Relaxed surfaces of HfSnO4 (Cmmm)

Miller indices refer to the conventional cell with roughly a = 6.9 Å, b = 6.9 Å, c = 3.2 Å. A slab's termination, or an adsorbate's site, needn't be the most stable one. Unless it was free, the lattice is the bulk crystal's, which may come from another functional.

A (100) slab with CO added as an adsorbate (CHf6O25Sn6), relaxed in r2SCAN with the first 22 atoms held:
38
Lattice="6.4029 0 0 0 6.8307 0 0 0 24.4324" pbc="T T F"
O 1.601 0 6.302
O 4.802 0 6.302
Hf 0 0 7.436
Hf 3.201 0 7.436
O 0 2.155 7.385
O 3.201 2.155 7.385
O 0 4.675 7.385
O 3.201 4.675 7.385
Sn 1.601 3.415 7.644
Sn 4.802 3.415 7.644
O 1.601 0 8.928
O 4.802 0 8.928
O 1.601 3.415 9.632
O 4.802 3.415 9.632
Sn 1.601 0 10.966
Sn 4.802 0 10.966
O 0 1.363 10.966
O 3.201 1.363 10.966
Hf 0 3.415 10.966
Hf 3.201 3.415 10.966
O 0 5.468 10.966
O 3.201 5.468 10.966
O 4.802 3.547 12.235
O 1.6 3.428 12.329
O 4.802 6.708 13.008
O 1.6 6.773 13.045
O 3.36 2.096 14.191
O 6.244 2.096 14.194
Sn 4.802 3.504 14.218
Hf 3.263 0.031 14.398
Hf 6.341 0.032 14.398
Sn 1.601 3.285 14.417
O 0.023 4.702 14.595
O 3.179 4.702 14.594
O 4.801 0.028 15.599
O 1.601 0.615 15.68
C 1.609 1.934 16.251
O 1.627 2.102 17.417

A (100) slab with CO added as an adsorbate (CHf6O25Sn6), relaxed in r2SCAN with the first 22 atoms held:
38
Lattice="6.4029 0 0 0 6.8307 0 0 0 24.4324" pbc="T T F"
O 1.601 0 6.302
O 4.802 0 6.302
Hf 0 0 7.436
Hf 3.201 0 7.436
O 0 2.155 7.385
O 3.201 2.155 7.385
O 0 4.675 7.385
O 3.201 4.675 7.385
Sn 1.601 3.415 7.644
Sn 4.802 3.415 7.644
O 1.601 0 8.928
O 4.802 0 8.928
O 1.601 3.415 9.632
O 4.802 3.415 9.632
Sn 1.601 0 10.966
Sn 4.802 0 10.966
O 0 1.363 10.966
O 3.201 1.363 10.966
Hf 0 3.415 10.966
Hf 3.201 3.415 10.966
O 0 5.468 10.966
O 3.201 5.468 10.966
O 1.601 3.435 12.281
O 4.802 3.421 12.313
O 1.601 6.814 13.006
O 4.802 6.818 13.008
Sn 1.601 3.434 14.258
Sn 4.802 3.403 14.324
Hf 0.004 0.004 14.485
Hf 3.196 0.004 14.485
O 0.028 2.15 14.49
O 3.173 2.15 14.489
O 0.002 4.681 14.562
O 3.2 4.681 14.562
O 1.6 0.009 15.637
O 4.802 0.075 15.64
C 4.803 3.022 16.805
O 4.811 2.78 17.898
